Relaxed structures from a DFT study of a free-standing (111) film of 5 cation layers cut from cubic P-43m ZrO2; at +1.5% biaxial strain, bare

They can include metastable forms, forms that only their symmetry keeps from distorting, and reference structures, such as a clean host or a free molecule. Many lattices were held, and may come from another functional. Learned potentials proposed many of the starting structures, and made any amorphous part.

A bulk crystal (ZrO2), relaxed in r2SCAN+rVV10 with the lattice of the film's plane held:
{"group": "R3m", "cell": {"a": 7.326, "c": 8.691}, "sites": [["O", "3a", 0, 0, 0.2774], ["O", "3a", 0, 0, 0.7715], ["O", "9b", 0.0271, 0.5136, 0.7414], ["O", "9b", 0.0379, 0.519, 0.242], ["Zr", "3a", 0, 0, 0.0045], ["Zr", "9b", 0.1674, 0.3348, 0.3321]]}

A film (40 O and 20 Zr atoms), relaxed in r2SCAN+rVV10:
60
Lattice="7.3261 0 0 3.6631 6.3446 0 0 0 27.6" pbc="T T F"
O 6.032 0.922 7.003
O 3.908 4.264 7.181
O 7.185 4.177 7.299
O 1.824 1.038 7.391
Zr 7.341 2.13 7.949
Zr 5.549 5.272 7.909
Zr 9.3 5.489 8.038
Zr 3.563 2.277 8.094
O 4.004 0.247 8.598
O 1.965 3.386 8.616
O 5.413 2.908 8.827
O 3.642 6.221 8.934
O 5.848 5.251 9.928
O 7.535 2.183 10.048
O 3.427 2.089 10.259
O 9.009 5.264 10.31
Zr 3.642 0.064 10.833
Zr 9.093 3.267 10.846
Zr 5.507 3.238 10.876
Zr 7.273 0.077 10.966
O 5.614 1.219 11.471
O 3.87 4.392 11.462
O 1.698 0.826 11.745
O 7.183 4.076 11.768
O 3.863 0.023 12.926
O 2.045 3.18 12.899
O 5.261 3.093 13.231
O 10.709 6.244 13.227
Zr 1.77 1.097 13.812
Zr 5.398 1.097 13.771
Zr 3.585 4.234 13.778
Zr 7.238 4.249 13.839
O 7.437 2.22 14.361
O 5.591 5.418 14.374
O 3.446 1.915 14.678
O 8.943 5.027 14.7
O 5.607 1.041 15.83
O 3.826 4.174 15.858
O 1.54 0.976 16.127
O 6.967 4.071 16.136
Zr 5.347 5.317 16.641
Zr 7.171 2.079 16.72
Zr 9.014 5.33 16.747
Zr 3.514 2.111 16.774
O 3.661 0.06 17.287
O 9.189 3.305 17.34
O 10.73 6.139 17.555
O 5.248 2.785 17.675
O 5.52 5.18 18.669
O 7.493 1.994 18.773
O 3.173 1.885 19.001
O 8.805 5.22 18.983
Zr 8.961 3.284 19.509
Zr 6.985 6.268 19.561
Zr 5.381 3.06 19.691
Zr 10.866 6.283 19.654
O 3.582 4.168 20.207
O 5.504 1.093 20.301
O 7.077 3.971 20.425
O 1.579 0.464 20.597

A film (40 O and 20 Zr atoms), relaxed in r2SCAN+rVV10 with its symmetry held:
60
Lattice="7.3261 0 0 3.6631 6.3446 0 0 0 27.2" pbc="T T F"
O 1.651 0.953 6.992
O 5.675 0.953 6.992
O 3.663 4.438 6.992
O 7.326 4.23 7.175
Zr 7.326 2.063 7.762
Zr 5.45 5.313 7.762
Zr 9.203 5.313 7.762
Zr 3.663 2.115 7.891
O 3.663 0.172 8.461
O 1.98 3.086 8.461
O 5.346 3.086 8.461
O 0 0 8.694
O 7.326 2.329 9.853
O 5.68 5.18 9.853
O 8.972 5.18 9.853
O 3.663 2.115 10.109
Zr 5.513 3.183 10.628
Zr 9.14 3.183 10.628
Zr 7.326 6.324 10.628
Zr 0 0 10.71
O 1.694 0.978 11.301
O 5.632 0.978 11.301
O 3.663 4.388 11.301
O 7.326 4.23 11.544
O 3.663 0.238 12.756
O 2.038 3.053 12.756
O 5.289 3.053 12.756
O 0 0 13.055
Zr 1.848 1.067 13.532
Zr 5.478 1.067 13.532
Zr 3.663 4.211 13.532
Zr 7.326 4.23 13.593
O 7.326 2.281 14.189
O 5.639 5.204 14.189
O 9.013 5.204 14.189
O 3.663 2.115 14.468
O 1.639 0.946 15.658
O 5.687 0.946 15.658
O 3.663 4.452 15.658
O 7.326 4.23 15.941
Zr 7.326 2.09 16.426
Zr 5.473 5.3 16.426
Zr 9.179 5.3 16.426
Zr 3.663 2.115 16.518
O 3.663 0.159 17.119
O 1.969 3.093 17.119
O 5.357 3.093 17.119
O 0 0 17.355
O 7.326 2.334 18.5
O 5.684 5.178 18.5
O 8.968 5.178 18.5
O 3.663 2.115 18.801
Zr 5.533 3.195 19.27
Zr 9.119 3.195 19.27
Zr 7.326 6.3 19.27
Zr 0 0 19.399
O 1.714 0.99 19.998
O 5.612 0.99 19.998
O 3.663 4.365 19.998
O 7.326 4.23 20.208

A film (40 O and 20 Zr atoms), relaxed in r2SCAN+rVV10:
60
Lattice="7.3261 0 0 3.6631 6.3446 0 0 0 27.6" pbc="T T F"
O 1.244 0.957 7
O 3.365 4.294 7.174
O 7.408 4.217 7.303
O 5.451 1.072 7.395
Zr 7.26 2.163 7.947
Zr 9.054 5.303 7.909
Zr 5.311 5.521 8.037
Zr 3.711 2.317 8.093
O 3.268 0.288 8.601
O 5.307 3.421 8.619
O 1.861 2.946 8.827
O 3.637 6.251 8.929
O 8.753 5.287 9.926
O 7.067 2.215 10.046
O 3.844 2.129 10.262
O 5.596 5.295 10.313
Zr 3.635 0.103 10.828
Zr 5.509 3.297 10.855
Zr 9.098 3.265 10.879
Zr 7.328 0.118 10.958
O 1.663 1.246 11.473
O 3.398 4.437 11.463
O 5.579 0.865 11.745
O 7.42 4.107 11.769
O 3.428 0.066 12.923
O 5.217 3.21 12.903
O 2.028 3.107 13.238
O 3.876 6.302 13.228
Zr 1.883 1.109 13.79
Zr 5.511 1.104 13.824
Zr 3.684 4.29 13.763
Zr 7.361 4.311 13.829
O 7.151 2.284 14.374
O 9.02 5.429 14.37
O 3.828 1.914 14.701
O 5.666 5.104 14.679
O 3.504 4.252 15.832
O 1.618 1.039 15.857
O 5.79 0.937 16.14
O 7.579 4.183 16.132
Zr 7.416 2.176 16.639
Zr 9.27 5.288 16.727
Zr 3.762 2.197 16.755
Zr 5.594 5.317 16.768
O 3.577 0.169 17.341
O 5.449 3.271 17.29
O 2.045 3.001 17.56
O 3.862 6 17.672
O 7.253 2.048 18.67
O 8.946 5.206 18.776
O 3.971 2.081 18.984
O 5.934 5.095 19.004
Zr 3.809 0.145 19.51
Zr 5.789 3.134 19.566
Zr 1.905 3.143 19.656
Zr 3.727 6.268 19.691
O 1.863 1.033 20.209
O 3.607 4.299 20.299
O 5.698 0.834 20.428
O 7.531 3.677 20.6
